Relaxed surfaces of ThNi5 (P6/mmm)

Miller indices refer to the conventional cell with roughly a = 4.9 Å, c = 4.0 Å. A slab's termination, or an adsorbate's site, needn't be the most stable one. Unless it was free, the lattice is the bulk crystal's, which may come from another functional.

A (10-10) slab (15 Ni and 3 Th atoms, net moment 4.2 μB), relaxed in r2SCAN with the first 6 atoms held:
18
Lattice="3.9506 0 0 0 4.9051 0 0 0 26.9478" pbc="T T F"
Ni 1.975 0 12.058
Th 0 2.453 12.058
Ni 0 0 13.474
Ni 1.975 1.226 14.182
Ni 1.975 3.679 14.182
Ni 0 2.453 14.89
Ni 1.975 2.453 7.869
Th 0 0 7.951
Ni 0 2.453 9.179
Ni 1.975 1.215 9.917
Ni 1.975 3.691 9.917
Ni 0 0 10.65
Th 0 0 16.264
Ni 1.975 2.453 16.339
Ni 0 2.453 17.988
Ni 1.975 1.202 18.367
Ni 1.975 3.704 18.367
Ni 0 0 18.842

A (11-21) slab (50 Ni and 10 Th atoms, net moment 14.7 μB), relaxed in r2SCAN:
60
Lattice="6.2982 0 0 -1.1361 12.5451 0 0 0 26.0384" pbc="T T F"
Ni -0.962 12.368 8.118
Th 4.413 1.7 8.892
Ni 1.169 1.761 8.914
Ni 0.002 3.948 8.928
Ni 1.861 5.957 8.938
Th 3.834 8.029 8.933
Ni -0.598 10.119 8.879
Ni 3.51 11.201 8.921
Ni 1.281 12.187 8.874
Ni 4.158 5.023 8.953
Ni 0.55 7.952 8.957
Ni 2.238 3.756 9.808
Ni 1.617 9.979 9.836
Ni 2.532 1.597 10.895
Ni 0.308 2.65 10.924
Ni 4.392 3.622 10.894
Ni 1.945 7.843 10.919
Ni -0.292 8.886 10.948
Ni 3.798 9.885 10.919
Th -0.555 12.017 10.947
Ni 2.563 12.01 10.926
Th 0.004 5.744 10.985
Ni 3.142 5.749 10.952
Ni 4.698 1.472 11.942
Ni 4.107 7.745 11.99
Ni 2.769 0.36 13.002
Ni 0.591 1.419 13.003
Th 2.478 3.49 13.019
Ni 5.627 3.49 13.019
Ni 4.365 5.561 13.036
Ni 2.187 6.62 13.036
Ni 0.006 7.682 13.033
Th 1.91 9.762 13.019
Ni 5.059 9.762 13.019
Ni 3.814 11.842 13.006
Ni -0.286 11.78 14.049
Ni 0.258 5.507 14.096
Ni 1.814 1.23 15.087
Th 4.952 1.235 15.053
Ni 0.564 3.358 15.144
Ni 4.648 4.329 15.115
Ni 2.424 5.382 15.144
Ni 1.257 7.515 15.113
Th 4.375 7.507 15.091
Ni 0.022 9.639 15.119
Ni 4.112 10.639 15.09
Ni 1.876 11.682 15.12
Ni 2.718 3.224 16.231
Ni 2.203 9.545 16.203
Ni 3.096 1.023 17.1
Ni 0.798 1.957 17.085
Ni 4.955 3.031 17.11
Ni 3.787 5.218 17.124
Th 0.543 5.28 17.146
Ni 0.311 8.323 17.117
Th -0.014 11.496 17.106
Ni 3.271 11.572 17.081
Ni 2.539 7.338 17.164
Ni 4.418 9.406 17.159
Ni 4.782 7.157 17.921

A (11-20) slab (50 Ni and 10 Th atoms, net moment 13.5 μB), relaxed in r2SCAN:
60
Lattice="7.9013 0 0 0 8.4959 0 0 0 27.8827" pbc="T T F"
Ni 1.975 2.308 8.055
Ni 1.975 6.188 8.055
Ni 1.975 0 9.063
Ni 3.963 1.339 9.057
Ni 7.889 1.339 9.057
Th 0.081 4.248 9.13
Th 3.869 4.248 9.13
Ni 3.963 7.157 9.057
Ni 7.889 7.157 9.057
Ni 5.926 0 9.221
Ni 5.926 2.164 10.19
Ni 5.926 6.332 10.19
Ni 1.975 2.103 10.318
Ni 1.975 6.393 10.318
Ni 5.926 4.248 11.428
Th 0 0 11.499
Th 3.951 0 11.499
Ni 3.958 2.839 11.477
Ni 7.894 2.839 11.477
Ni 1.975 4.248 11.486
Ni 3.958 5.657 11.477
Ni 7.894 5.657 11.477
Ni 1.975 2.133 12.742
Ni 5.926 2.138 12.7
Ni 1.975 6.363 12.742
Ni 5.926 6.358 12.7
Ni 5.926 0 13.928
Ni 0 1.421 13.941
Ni 3.951 1.421 13.941
Th 0 4.248 13.941
Th 3.951 4.248 13.941
Ni 0 7.075 13.941
Ni 3.951 7.075 13.941
Ni 1.975 0 13.955
Ni 5.926 2.133 15.14
Ni 5.926 6.363 15.14
Ni 1.975 2.138 15.183
Ni 1.975 6.358 15.183
Th 0 0 16.384
Th 3.95 0 16.384
Ni 0.007 2.839 16.406
Ni 3.944 2.839 16.406
Ni 5.926 4.248 16.397
Ni 0.007 5.657 16.406
Ni 3.944 5.657 16.406
Ni 1.975 4.248 16.455
Ni 5.926 2.103 17.565
Ni 5.926 6.393 17.565
Ni 1.975 2.164 17.693
Ni 1.975 6.332 17.693
Ni 1.975 0 18.661
Ni 5.926 0 18.819
Ni 0.012 1.339 18.826
Ni 3.939 1.339 18.826
Th 4.032 4.248 18.753
Th 7.82 4.248 18.753
Ni 0.012 7.157 18.826
Ni 3.939 7.157 18.826
Ni 5.926 2.308 19.827
Ni 5.926 6.188 19.827

A (20-21) slab (60 Ni and 12 Th atoms, net moment 18 μB), relaxed in r2SCAN:
72
Lattice="9.3 0 0 -2.5871 9.4629 0 0 0 26.8445" pbc="T T F"
Th 6.633 9.44 8.136
Ni 3.271 3.442 8.584
Ni 2.019 8.174 8.577
Ni 1.049 2.61 8.797
Ni 5.607 2.763 8.836
Ni 4.921 5.218 8.838
Ni -0.33 7.749 8.796
Ni 6.304 0.457 8.854
Ni 4.361 7.536 8.852
Ni 7.942 2.222 9.076
Ni 6.686 6.866 9.06
Th 2.035 5.644 9.643
Th 3.427 0.934 9.691
Ni 6.823 4.411 10.07
Ni 5.387 9.1 10.409
Ni -0.244 3.748 10.584
Ni 4.418 3.766 10.642
Ni -0.893 6.111 10.577
Ni 0.349 1.375 10.661
Ni 3.079 8.45 10.658
Ni -1.589 8.456 10.652
Ni 2.071 3.126 10.905
Ni 0.766 7.821 10.925
Th 5.435 6.513 11.533
Th 6.716 1.894 11.56
Ni 2.069 0.559 12.139
Ni 0.772 5.302 12.168
Ni 7.732 4.662 12.432
Ni 3.748 2.293 12.472
Ni 3.081 4.663 12.481
Ni 2.436 7.019 12.496
Ni 1.808 9.393 12.487
Ni 6.467 9.39 12.536
Ni 5.401 4.023 12.846
Ni 4.134 8.752 12.803
Th 0.779 2.759 13.419
Th -0.533 7.479 13.426
Ni 5.411 1.485 14.042
Ni 4.144 6.214 13.999
Ni 3.078 0.847 14.309
Ni 7.109 3.219 14.348
Ni 7.737 0.844 14.357
Ni 1.814 5.575 14.412
Ni 6.465 5.574 14.364
Ni 5.798 7.944 14.373
Ni 0.763 0.215 14.706
Ni -0.527 4.935 14.676
Th 4.11 3.724 15.311
Th 2.83 8.343 15.285
Ni -0.521 2.416 15.92
Ni -1.826 7.111 15.939
Ni 1.835 1.781 16.193
Ni 6.466 1.788 16.187
Ni 5.128 6.471 16.203
Ni -0.104 8.862 16.183
Ni 1.138 4.127 16.267
Ni 0.489 6.489 16.26
Ni 4.158 1.137 16.435
Ni 2.723 5.826 16.774
Th 7.51 4.594 17.201
Th 6.119 9.304 17.153
Ni 2.859 3.372 17.784
Ni 1.603 8.015 17.768
Ni 5.828 0.317 17.99
Ni 0.575 2.489 18.048
Ni 5.184 2.701 17.992
Ni 4.624 5.019 18.006
Ni 3.939 7.475 18.009
Ni -0.804 7.627 18.047
Ni 7.527 2.063 18.268
Ni 6.275 6.795 18.26
Th 2.913 0.797 18.708

A (0001) slab (15 Ni and 3 Th atoms, net moment 4.1 μB), relaxed in r2SCAN with the first 6 atoms held:
18
Lattice="4.9051 0 0 -2.4525 4.2479 0 0 0 25.4966" pbc="T T F"
Th 0 0 11.761
Ni 2.453 1.416 11.761
Ni 0 2.832 11.761
Ni 2.453 0 13.736
Ni -1.226 2.124 13.736
Ni 1.226 2.124 13.736
Ni 2.453 1.416 7.845
Ni 0 2.832 7.845
Th 0 0 7.862
Ni 2.453 0 9.786
Ni -1.226 2.124 9.786
Ni 1.226 2.124 9.786
Ni 2.453 1.416 15.684
Ni 0 2.832 15.684
Th 0 0 15.838
Ni 2.453 0 17.615
Ni -1.226 2.124 17.615
Ni 1.226 2.124 17.615

A (10-11) slab (40 Ni and 8 Th atoms, net moment 11.5 μB), relaxed in r2SCAN with the first 20 atoms held:
48
Lattice="6.2982 0 0 2.4781 9.0358 0 0 0 27.1917" pbc="T T F"
Ni 0.568 0.24 11.667
Ni 4.956 4.758 11.667
Ni 1.807 2.095 12.632
Th 4.956 2.095 12.632
Ni 7.15 4.354 12.632
Th 3.046 6.613 12.632
Ni 6.195 6.613 12.632
Ni 5.24 8.872 12.632
Ni 3.046 3.951 13.596
Ni 7.434 8.468 13.596
Ni 0.852 0.36 14.078
Ni 5.24 4.878 14.078
Ni 3.046 1.288 14.56
Ni 7.434 5.806 14.56
Ni 5.24 0.884 15.524
Th 1.136 3.143 15.524
Ni 4.285 3.143 15.524
Ni 3.33 5.402 15.524
Ni 2.375 7.661 15.524
Th 5.524 7.661 15.524
Ni 2.364 6.323 8.045
Ni 6.589 2.772 8.434
Ni 4.628 7.293 8.398
Ni 2.404 3.815 8.819
Ni 6.857 8.089 8.824
Ni 5.567 1.036 9.746
Th 2.506 1.057 9.674
Ni 2.752 7.86 9.746
Ni 4.619 3.249 9.763
Th 6.788 5.532 9.769
Ni 3.713 5.555 9.775
Ni 6.858 2.853 10.72
Ni 4.954 7.473 10.714
Ni 2.75 3.816 11.182
Ni 7.147 8.357 11.184
Ni 1.134 0.47 16.494
Ni 5.488 4.993 16.528
Ni 7.73 5.939 16.928
Ni 3.375 1.418 17
Ni 5.582 2.385 17.478
Ni 3.624 6.822 17.561
Ni 1.484 1.991 18.294
Th 3.593 4.092 18.296
Ni 4.929 8.701 18.292
Th 7.908 8.758 18.27
Ni 6.884 4.208 18.357
Ni 5.892 6.517 18.354
Ni 1.841 6.121 19.165

A (30-31) slab (80 Ni and 16 Th atoms, net moment 23.3 μB), relaxed in r2SCAN:
96
Lattice="4.9051 0 0 0 25.1804 0 0 0 26.2836" pbc="T T F"
Ni 2.453 1.821 7.978
Ni 2.453 7.831 8.626
Ni 1.205 9.906 8.594
Ni 3.7 9.906 8.594
Ni 0 20.446 8.619
Ni 1.255 22.549 8.577
Ni 3.65 22.549 8.577
Ni 2.453 24.653 8.614
Th 0 3.623 8.652
Ni 0 11.979 8.741
Th 2.453 16.315 8.746
Ni 2.453 5.558 9.179
Ni 0 18.147 9.162
Ni 2.453 11.749 9.501
Ni 0 24.298 9.587
Ni 1.227 1.14 9.848
Ni 3.678 1.14 9.848
Ni 2.453 3.26 9.823
Th 0 7.499 9.836
Ni 1.206 13.761 9.798
Ni 3.699 13.761 9.798
Ni 0 15.821 9.811
Th 2.453 20.127 9.81
Ni 2.453 9.327 10.513
Ni 0 21.935 10.496
Ni 1.215 4.873 11.139
Ni 3.69 4.873 11.139
Ni 2.453 6.971 11.128
Ni 1.236 17.474 11.124
Ni 3.669 17.474 11.124
Ni 0 19.572 11.106
Th 2.453 23.759 11.146
Ni 0 2.761 11.169
Th 0 11.159 11.152
Ni 2.453 15.35 11.169
Ni 2.453 12.976 11.737
Ni 0 0.391 11.79
Th 2.453 2.264 12.51
Ni 0 6.482 12.509
Ni 1.22 8.574 12.49
Ni 3.685 8.574 12.49
Ni 2.453 10.669 12.507
Th 0 14.861 12.489
Ni 2.453 19.084 12.472
Ni 1.23 21.176 12.466
Ni 3.675 21.176 12.466
Ni 0 23.265 12.506
Ni 0 4.138 13.146
Ni 2.453 16.743 13.137
Ni 0 1.797 13.812
Th 2.453 6.019 13.794
Ni 0 10.211 13.777
Ni 1.233 12.307 13.793
Ni 3.672 12.307 13.793
Ni 2.453 14.399 13.775
Th 0 18.617 13.774
Ni 2.453 22.797 13.778
Ni 1.223 24.885 13.817
Ni 3.682 24.885 13.817
Ni 0 7.905 14.546
Ni 2.453 20.49 14.494
Ni 0 5.531 15.115
Th 2.453 9.722 15.132
Ni 1.238 16.008 15.145
Ni 3.667 16.008 15.145
Ni 2.453 18.12 15.114
Th 0 22.302 15.138
Ni 2.453 1.309 15.177
Ni 1.216 3.407 15.16
Ni 3.689 3.407 15.16
Ni 0 13.91 15.155
Ni 0 11.554 15.771
Ni 2.453 24.127 15.788
Th 2.453 13.382 16.448
Ni 1.226 19.741 16.435
Ni 3.679 19.741 16.435
Th 0 0.754 16.474
Ni 2.453 5.06 16.473
Ni 1.246 7.12 16.486
Ni 3.659 7.12 16.486
Ni 0 17.62 16.461
Ni 2.453 21.763 16.697
Ni 0 9.132 16.783
Ni 2.453 2.733 17.122
Ni 0 15.323 17.104
Th 0 4.566 17.537
Ni 2.453 8.902 17.543
Th 2.453 17.257 17.632
Ni 2.453 0.434 17.665
Ni 1.247 10.975 17.689
Ni 3.658 10.975 17.689
Ni 0 13.049 17.658
Ni 0 21.408 17.67
Ni 1.197 23.512 17.707
Ni 3.708 23.512 17.707
Ni 0 19.06 18.306

A (21-31) slab (70 Ni and 14 Th atoms, net moment 20.7 μB), relaxed in r2SCAN:
84
Lattice="9.3 0 0 -4.1259 11.9016 0 0 0 26.032" pbc="T T F"
Ni 5.383 9.644 8.025
Ni 5.84 5.45 8.24
Ni 3.734 11.343 8.249
Ni 0.921 0.06 8.685
Ni 5.681 0.197 8.663
Th 4.533 2.966 8.707
Ni -1.136 6.047 8.723
Ni 3.632 6.13 8.65
Th 2.564 8.904 8.673
Ni 3.272 0.499 9.074
Ni 1.23 6.446 9.067
Ni 1.618 2.238 9.373
Ni -0.419 8.202 9.378
Ni -1.988 10.045 9.448
Ni 0.06 4.139 9.519
Th 8.067 1.61 10.01
Ni 2.351 4.521 9.982
Ni 6.978 4.472 10.01
Th 5.996 7.553 10.017
Ni 0.274 10.48 10.001
Ni 4.914 10.486 10.111
Ni 4.656 5.032 10.525
Ni 2.582 11.001 10.543
Ni 5.005 0.834 10.802
Ni 2.954 6.789 10.796
Ni 1.302 8.545 11.039
Ni 3.348 2.582 11.057
Th 2.051 0.096 11.536
Ni 1.026 3.108 11.521
Ni 5.681 3.067 11.504
Th -0.003 6.051 11.533
Ni 3.616 9.03 11.535
Ni -1.044 9.065 11.525
Ni 7.998 3.558 11.999
Ni 5.936 9.522 12.048
Ni 6.336 5.321 12.257
Ni 4.274 11.29 12.283
Ni 6.718 1.114 12.496
Ni 4.656 7.061 12.505
Ni -0.262 1.63 13.016
Ni 4.388 1.63 13.016
Th 3.361 4.608 13.01
Ni -2.325 7.581 13.016
Ni 2.325 7.581 13.016
Th 1.289 10.554 13.022
Ni 2.057 2.146 13.536
Ni -0.006 8.101 13.527
Ni 0.376 3.872 13.749
Ni -1.686 9.84 13.775
Ni -1.286 5.639 13.984
Ni -3.348 11.604 14.033
Ni 3.095 0.193 14.528
Ni 7.75 0.153 14.511
Th 6.725 3.165 14.496
Ni 1.034 6.132 14.497
Ni 5.694 6.097 14.507
Th 4.653 9.11 14.499
Ni 5.428 0.678 14.975
Ni 3.348 6.617 14.993
Ni 3.771 2.427 15.23
Ni 1.696 8.373 15.236
Ni 2.068 4.161 15.489
Ni -0.006 10.13 15.507
Ni -0.264 4.676 15.921
Th 0.709 1.65 16.022
Ni 4.376 4.682 16.031
Th -1.346 7.609 16.015
Ni -2.328 10.69 16.022
Ni 2.299 10.641 16.05
Ni 4.59 11.023 16.513
Ni 6.638 5.117 16.584
Ni 7.158 1.022 16.658
Ni 5.069 6.96 16.654
Ni 5.504 2.761 16.958
Ni 3.42 8.716 16.965
Th 4.243 0.294 17.325
Ni 7.855 3.2 17.347
Ni 5.786 9.115 17.309
Ni 3.095 3.063 17.369
Th 2.086 6.257 17.359
Ni 1.018 9.032 17.382
Ni 0.916 3.819 17.783
Ni -1.19 9.712 17.792
Ni -0.733 5.518 18.007

A (21-30) slab (35 Ni and 7 Th atoms, net moment 9.4 μB), relaxed in r2SCAN with the first 15 atoms held:
42
Lattice="3.9506 0 0 0 12.9776 0 0 0 26.3238" pbc="T T F"
Ni 0 6.489 11.556
Ni 1.975 5.098 11.824
Ni 1.975 11.587 11.824
Ni 0 3.708 12.092
Th 0 0.927 12.627
Ni 1.975 7.416 12.627
Ni 0 11.124 13.162
Ni 1.975 3.244 13.429
Ni 1.975 9.733 13.429
Ni 0 8.343 13.697
Th 0 5.562 14.232
Ni 1.975 12.051 14.232
Ni 0 2.781 14.767
Ni 1.975 1.39 15.035
Ni 1.975 7.879 15.035
Ni 1.975 6.381 8.026
Th 0 12.96 8.105
Ni 0 10.106 8.452
Ni 1.975 2.238 8.641
Ni 1.975 8.812 8.729
Ni 0 7.459 8.822
Ni 1.975 11.16 9.325
Th 0 4.658 9.384
Ni 0 1.93 9.944
Ni 1.975 0.474 10.221
Ni 1.975 6.951 10.249
Ni 0 12.03 10.527
Ni 1.975 2.813 11.014
Th 0 9.259 11.018
Ni 0 0.032 15.334
Ni 1.975 3.705 15.794
Th 0 10.174 15.769
Ni 1.975 6.001 16.617
Ni 0 7.333 16.578
Ni 1.975 12.597 16.683
Ni 0 4.68 16.935
Th 0 1.851 17.38
Ni 1.975 8.371 17.368
Ni 0 11.902 17.849
Ni 1.975 10.641 18.018
Ni 1.975 3.934 18.056
Ni 0 9.349 18.267

A (11-22) slab (70 Ni and 14 Th atoms, net moment 20.3 μB), relaxed in r2SCAN:
84
Lattice="8.4959 0 0 0 12.5964 0 0 0 26.3888" pbc="T T F"
Ni 2.026 12.296 7.967
Ni 6.47 12.296 7.967
Ni 2.905 10.201 8.64
Ni 5.591 10.201 8.64
Ni 0 0.709 8.716
Ni 2.967 3.876 8.73
Ni 5.529 3.876 8.73
Th 0 10.123 8.686
Th 0 3.637 8.756
Ni 0 7.126 8.769
Ni 2.067 1.674 9.381
Ni 6.429 1.674 9.381
Ni 2.046 8.017 9.383
Ni 6.45 8.017 9.383
Ni 1.444 5.66 9.943
Ni 7.052 5.66 9.943
Ni 4.248 2.526 10.137
Th 4.248 5.852 10.051
Ni 4.248 8.869 10.073
Th 4.248 12.096 10.102
Ni 1.427 12.057 10.186
Ni 7.068 12.057 10.186
Ni 2.118 3.527 10.89
Ni 6.377 3.527 10.89
Ni 2.126 9.855 10.882
Ni 6.37 9.855 10.882
Ni 0 4.492 11.595
Th 0 7.625 11.628
Ni 2.851 7.642 11.631
Ni 5.645 7.642 11.631
Ni 2.832 1.339 11.702
Ni 5.664 1.339 11.702
Ni 0 10.782 11.672
Th 0 1.327 11.75
Ni 2.113 5.459 12.363
Ni 6.383 5.459 12.363
Ni 2.121 11.747 12.468
Ni 6.375 11.747 12.468
Ni 4.248 0.109 13.233
Ni 1.428 3.252 13.194
Th 4.248 3.252 13.194
Ni 7.068 3.252 13.194
Ni 4.248 6.395 13.156
Ni 1.433 9.55 13.194
Th 4.248 9.55 13.194
Ni 7.063 9.55 13.194
Ni 2.121 7.354 13.921
Ni 6.375 7.354 13.921
Ni 2.113 1.045 14.026
Ni 6.383 1.045 14.026
Th 0 5.178 14.638
Ni 2.832 5.165 14.687
Ni 5.664 5.165 14.687
Ni 0 8.319 14.717
Ni 0 2.012 14.793
Th 0 11.475 14.761
Ni 2.851 11.458 14.758
Ni 5.645 11.458 14.758
Ni 2.118 2.977 15.499
Ni 6.377 2.977 15.499
Ni 2.126 9.245 15.507
Ni 6.37 9.245 15.507
Ni 1.427 7.043 16.203
Ni 7.068 7.043 16.203
Th 4.248 0.652 16.338
Ni 4.248 3.978 16.252
Th 4.248 7.004 16.286
Ni 4.248 10.232 16.316
Ni 1.444 0.844 16.446
Ni 7.052 0.844 16.446
Ni 2.067 4.83 17.008
Ni 6.429 4.83 17.008
Ni 2.046 11.084 17.005
Ni 6.45 11.084 17.005
Th 0 2.868 17.633
Ni 0 11.974 17.62
Ni 2.967 2.628 17.659
Ni 5.529 2.628 17.659
Ni 0 5.795 17.673
Ni 2.905 8.899 17.749
Ni 5.591 8.899 17.749
Th 0 8.978 17.703
Ni 2.026 6.805 18.421
Ni 6.47 6.805 18.421
